Relaxed structures from a DFT study of the gas-phase protolysis GeCl4 + HCOOH → GeCl3OCHO + HCl

They can include metastable forms and fragments. Learned potentials proposed many of the starting structures.

A free molecule (1 C, 3 Cl, 1 Ge, 1 H and 2 O atoms, singlet), relaxed in ωB97X-D3(BJ):
8
pbc="F F F"
O 1.3 -1.155 -0.782
C 0.157 -1.102 -1.145
H -0.278 -1.707 -1.964
O -0.768 -0.291 -0.602
Ge -0.197 0.75 0.744
Cl -1.935 1.812 1.277
Cl 0.443 -0.403 2.381
Cl 1.279 2.096 0.091
